Relaxed structures: RaSr2S3

Films of RaSr2S3 were cut with (10-10) or (11-20) faces. Each has the bulk's composition, and bare surfaces. Indices refer to the conventional cell of the ordered crystal (P-3m1). The in-plane lattice was held at the bulk's, and all atoms relaxed.

The (10-10) surface of RaSr2S3 (P-3m1), 11.3 Å film, relaxed in HSE06:
18
Lattice="4.3912 0 0 0 10.8235 0 0 0 23.0328" pbc="T T F"
S 0 2.073 6.592
Sr 0 6.798 6.944
Ra 2.196 0.296 7.45
S 2.196 5.478 7.897
S 0 8.819 8.854
Sr 0 3.575 8.97
S 2.196 1.943 10.255
Sr 2.196 7.163 10.356
Ra 0 0 11.516
S 0 5.412 11.516
Sr 2.196 3.661 12.677
S 2.196 8.88 12.778
Sr 0 7.249 14.063
S 0 2.004 14.178
S 2.196 5.345 15.135
Ra 2.196 10.527 15.583
Sr 0 4.026 16.089
S 0 8.75 16.441

The (10-10) surface of RaSr2S3 (P-3m1), 11.3 Å film, relaxed in PBEsol:
18
Lattice="4.3409 0 0 0 10.7145 0 0 0 23.0328" pbc="T T F"
S 0 2.064 6.643
Sr 0 6.758 6.979
Ra 2.17 0.276 7.488
S 2.17 5.43 7.936
S 0 8.733 8.907
Sr 0 3.555 8.999
S 2.17 1.925 10.248
Sr 2.17 7.095 10.378
Ra 0 0 11.516
S 0 5.357 11.516
Sr 2.17 3.62 12.655
S 2.17 8.79 12.785
Sr 0 7.159 14.034
S 0 1.982 14.126
S 2.17 5.285 15.097
Ra 2.17 10.439 15.544
Sr 0 3.957 16.054
S 0 8.65 16.389

The (10-10) surface of RaSr2S3 (P-3m1), 11.3 Å film, relaxed in r2SCAN:
18
Lattice="4.3976 0 0 0 10.8532 0 0 0 23.0328" pbc="T T F"
S 0 2.1 6.58
Sr 0 6.811 6.929
Ra 2.199 0.296 7.432
S 2.199 5.491 7.901
S 0 8.84 8.851
Sr 0 3.593 8.971
S 2.199 1.955 10.246
Sr 2.199 7.184 10.356
Ra 0 0 11.516
S 0 5.427 11.516
Sr 2.199 3.669 12.676
S 2.199 8.898 12.787
Sr 0 7.26 14.062
S 0 2.013 14.182
S 2.199 5.362 15.131
Ra 2.199 10.557 15.601
Sr 0 4.042 16.104
S 0 8.754 16.453

The (11-20) surface of RaSr2S3 (P-3m1), 8.7 Å film, relaxed in HSE06:
24
Lattice="10.8235 0 0 0 7.6057 0 0 0 19.5165" pbc="T T F"
Ra 0 3.803 6.34
S 8.786 1.147 6.493
S 2.037 6.459 6.493
S 5.412 3.803 6.637
Sr 3.738 1.308 6.77
Sr 7.085 6.297 6.77
Ra 0 0 8.528
Sr 7.178 2.498 8.527
S 1.895 2.635 8.516
S 8.928 4.971 8.516
Sr 3.645 5.107 8.527
S 5.412 0 8.706
S 5.412 3.803 10.81
S 8.928 1.168 11
Sr 3.645 1.305 10.989
Ra 0 3.803 10.989
Sr 7.178 6.301 10.989
S 1.895 6.438 11
Sr 7.085 2.494 12.746
Sr 3.738 5.111 12.746
S 5.412 0 12.879
S 2.037 2.656 13.023
S 8.786 4.95 13.023
Ra 0 0 13.177

The (11-20) surface of RaSr2S3 (P-3m1), 8.7 Å film, relaxed in PBEsol:
24
Lattice="10.7145 0 0 0 7.5186 0 0 0 19.5165" pbc="T T F"
Ra 0 3.759 6.376
S 8.694 1.144 6.531
S 2.021 6.375 6.531
S 5.357 3.759 6.682
Sr 3.705 1.294 6.785
Sr 7.01 6.224 6.785
Ra 0 0 8.55
S 1.885 2.601 8.535
S 8.829 4.917 8.535
Sr 7.106 2.467 8.563
Sr 3.608 5.052 8.563
S 5.357 0 8.718
S 5.357 3.759 10.798
S 8.829 1.158 10.981
Sr 3.608 1.293 10.953
Ra 0 3.759 10.967
Sr 7.106 6.226 10.953
S 1.885 6.361 10.981
Sr 7.01 2.465 12.731
Sr 3.705 5.053 12.731
S 5.357 0 12.834
S 2.021 2.616 12.985
S 8.694 4.903 12.985
Ra 0 0 13.141

The (11-20) surface of RaSr2S3 (P-3m1), 8.7 Å film, relaxed in r2SCAN:
24
Lattice="10.8532 0 0 0 7.6169 0 0 0 19.5165" pbc="T T F"
Ra 0 3.808 6.322
S 8.806 1.145 6.487
S 2.047 6.472 6.487
S 5.427 3.808 6.638
Sr 3.755 1.31 6.76
Sr 7.098 6.307 6.76
Ra 0 0 8.533
Sr 7.196 2.499 8.536
S 1.909 2.64 8.52
S 8.945 4.977 8.52
Sr 3.657 5.118 8.536
S 5.427 0 8.712
S 5.427 3.808 10.805
S 8.945 1.169 10.997
Sr 3.657 1.31 10.98
Ra 0 3.808 10.984
Sr 7.196 6.307 10.98
S 1.909 6.448 10.997
Sr 7.098 2.498 12.757
Sr 3.755 5.119 12.757
S 5.427 0 12.879
S 2.047 2.664 13.029
S 8.806 4.953 13.029
Ra 0 0 13.195
